Relaxed point defects in Cd8Te7Se (F-43m)

Each is one defect in a periodic cell, named by the atoms that it adds and removes. Nearby atoms may have rearranged, and its site needn't be the most stable one. Unless it was free, the lattice is the bulk crystal's, which may come from another functional.

One interstitial Mn atom (Cd32MnSe4Te28, charge +3, atomic moments summing to 3.9 μB), loosely relaxed in r2SCAN+rVV10:
65
Lattice="0 12.9314 0 -12.9314 0 0 0 0 12.9314" pbc="T T T"
Cd -4.827 1.47 1.419
Cd -11.482 8.121 1.422
Cd -8.088 4.865 1.472
Cd -1.563 4.923 1.535
Cd -8.027 11.391 1.536
Cd -11.316 1.635 1.597
Cd -4.801 8.148 1.593
Cd -1.611 11.337 1.601
Te -3.241 0.031 3.215
Te -6.47 3.243 3.203
Te -0.044 3.221 3.195
Te -9.706 6.48 3.205
Te -3.221 6.485 3.193
Te -12.919 9.709 3.218
Te -6.464 9.729 3.192
Te -9.73 12.906 3.195
Cd -8.085 1.516 4.81
Cd -11.435 4.865 4.809
Mn -8.076 4.873 4.827
Cd -1.594 8.083 4.815
Cd -4.862 11.354 4.812
Cd -1.561 1.566 4.892
Cd -4.778 4.906 4.868
Cd -8.04 8.173 4.867
Cd -11.382 11.388 4.891
Se -6.616 6.332 6.301
Se -0.002 0.015 6.42
Te -9.71 3.24 6.432
Te -9.723 9.726 6.449
Te -3.18 9.768 6.398
Te -6.441 0.024 6.471
Te -3.22 3.227 6.45
Te -12.924 6.507 6.475
Cd -1.603 4.862 8.042
Cd -8.094 11.352 8.039
Cd -1.519 11.425 8.009
Cd -11.47 1.483 8.071
Cd -4.809 1.642 8.101
Cd -8.043 4.904 8.128
Cd -11.304 8.139 8.104
Cd -4.583 8.377 8.317
Te -9.694 0.03 9.671
Te -6.475 3.223 9.696
Te -12.922 3.26 9.67
Te -3.194 6.449 9.721
Te -9.722 6.475 9.697
Te -0.026 9.722 9.697
Te -6.509 9.762 9.724
Te -3.223 12.921 9.693
Cd -1.609 1.646 11.289
Cd -4.868 4.863 11.297
Cd -8.084 8.08 11.302
Cd -11.299 11.336 11.291
Cd -8.033 1.571 11.355
Cd -11.379 4.92 11.353
Cd -1.526 8.034 11.386
Cd -4.914 11.426 11.384
Se -6.505 0.014 12.915
Te -0.002 0.014 12.906
Te -9.726 3.226 12.885
Te -3.242 3.261 12.913
Se -0.005 6.444 12.915
Te -6.435 6.51 12.921
Te -9.687 9.705 12.919
Te -3.218 9.733 12.885

One interstitial Mn atom (Cd32MnSe4Te28, charge +1, atomic moments summing to 3.8 μB), relaxed in r2SCAN+rVV10:
65
Lattice="0 12.9314 0 -12.9314 0 0 0 0 12.9314" pbc="T T T"
Te -9.746 3.197 0.019
Te -6.541 6.424 0.037
Te -3.268 9.65 0.02
Te -0.04 12.854 0.036
Te -3.283 3.179 0.087
Cd -1.086 5.381 1.107
Cd -5.006 1.46 1.573
Cd -11.354 1.556 1.615
Cd -4.905 8.04 1.617
Cd -11.245 8.152 1.609
Cd -8.008 11.385 1.605
Cd -8.135 4.799 1.66
Cd -1.667 11.262 1.659
Mn -2.57 3.893 2.59
Te -6.483 3.193 3.266
Te -0.069 3.172 3.287
Te -9.747 6.436 3.264
Te -3.293 6.394 3.29
Te -0.031 9.649 3.263
Te -6.496 9.657 3.257
Te -9.739 12.898 3.255
Te -3.271 12.914 3.266
Cd -8.126 1.583 4.879
Cd -11.354 4.838 4.904
Cd -8.051 7.988 4.92
Cd -1.623 8.039 4.906
Cd -11.405 11.342 4.918
Cd -4.879 11.271 4.879
Cd -1.574 1.456 4.997
Cd -5.008 4.885 4.998
Te -9.712 9.682 6.446
Te -9.737 3.205 6.498
Te -3.268 3.194 6.469
Te -0.038 6.421 6.535
Se -6.508 6.461 6.503
Te -3.259 9.658 6.497
Te -6.491 12.905 6.49
Se 0 12.886 6.502
Cd -11.407 1.539 8.047
Cd -8.007 4.853 8.017
Cd -4.926 7.988 8.046
Cd -1.606 11.383 8.013
Cd -4.875 1.584 8.118
Cd -1.667 4.799 8.125
Cd -11.308 8.083 8.077
Cd -8.112 11.284 8.102
Te -9.639 6.465 9.636
Te -12.926 9.755 9.636
Te -9.71 0.012 9.703
Te -6.487 3.203 9.739
Te -0.031 3.195 9.741
Te -3.268 6.434 9.742
Te -6.452 9.684 9.703
Te -3.256 12.901 9.738
Cd -11.253 4.852 11.241
Cd -1.612 8.147 11.24
Cd -8.082 8.086 11.305
Cd -11.307 11.314 11.305
Cd -8.051 1.541 11.397
Cd -1.624 1.564 11.362
Cd -4.897 4.84 11.365
Cd -4.925 11.345 11.397
Se -12.574 6.823 12.571
Te -9.637 9.759 12.927
Se -6.506 12.89 12.926

One interstitial Mn atom (Cd32MnSe4Te28, charge +2, atomic moments summing to 4.5 μB), relaxed in r2SCAN+rVV10:
65
Lattice="0 12.9314 0 -12.9314 0 0 0 0 12.9314" pbc="T T T"
Cd -4.829 1.472 1.422
Cd -11.484 8.124 1.421
Cd -8.086 4.864 1.469
Cd -1.562 4.919 1.541
Cd -8.03 11.389 1.54
Cd -11.324 1.628 1.592
Cd -4.803 8.143 1.589
Cd -1.616 11.336 1.597
Te -3.239 0.033 3.219
Te -6.47 3.244 3.205
Te -0.036 3.224 3.199
Te -9.707 6.484 3.201
Te -3.22 6.488 3.194
Te -12.92 9.713 3.22
Te -6.459 9.729 3.191
Te -9.727 12.914 3.197
Cd -8.087 1.517 4.815
Cd -11.429 4.864 4.814
Mn -8.085 4.87 4.826
Cd -1.594 8.077 4.815
Cd -4.868 11.352 4.812
Cd -1.56 1.572 4.888
Cd -4.78 4.908 4.866
Cd -8.038 8.17 4.862
Cd -11.376 11.388 4.887
Se -6.613 6.336 6.305
Se -0.003 0.014 6.42
Te -9.71 3.239 6.444
Te -3.219 3.23 6.45
Te -9.719 9.726 6.446
Te -3.179 9.768 6.398
Te -6.439 0.026 6.473
Te -12.919 6.507 6.477
Cd -1.602 4.86 8.039
Cd -8.096 11.35 8.035
Cd -1.525 11.421 8.01
Cd -11.473 1.482 8.072
Cd -4.812 1.638 8.096
Cd -8.043 4.905 8.13
Cd -11.307 8.136 8.098
Cd -4.583 8.377 8.315
Te -9.694 0.028 9.673
Te -6.469 3.224 9.696
Te -12.925 3.259 9.675
Te -3.194 6.448 9.72
Te -9.722 6.481 9.698
Te -0.022 9.724 9.694
Te -6.509 9.763 9.724
Te -3.221 12.926 9.692
Cd -1.614 1.639 11.293
Cd -4.869 4.858 11.297
Cd -8.086 8.076 11.304
Cd -11.306 11.332 11.292
Cd -8.034 1.575 11.351
Cd -11.375 4.92 11.351
Cd -1.526 8.039 11.378
Cd -4.91 11.426 11.379
Se -6.505 0.014 12.914
Te -0.002 0.014 12.909
Te -9.725 3.227 12.889
Te -3.239 3.264 12.919
Se -0.007 6.445 12.913
Te -6.432 6.51 12.921
Te -9.686 9.708 12.921
Te -3.217 9.732 12.883
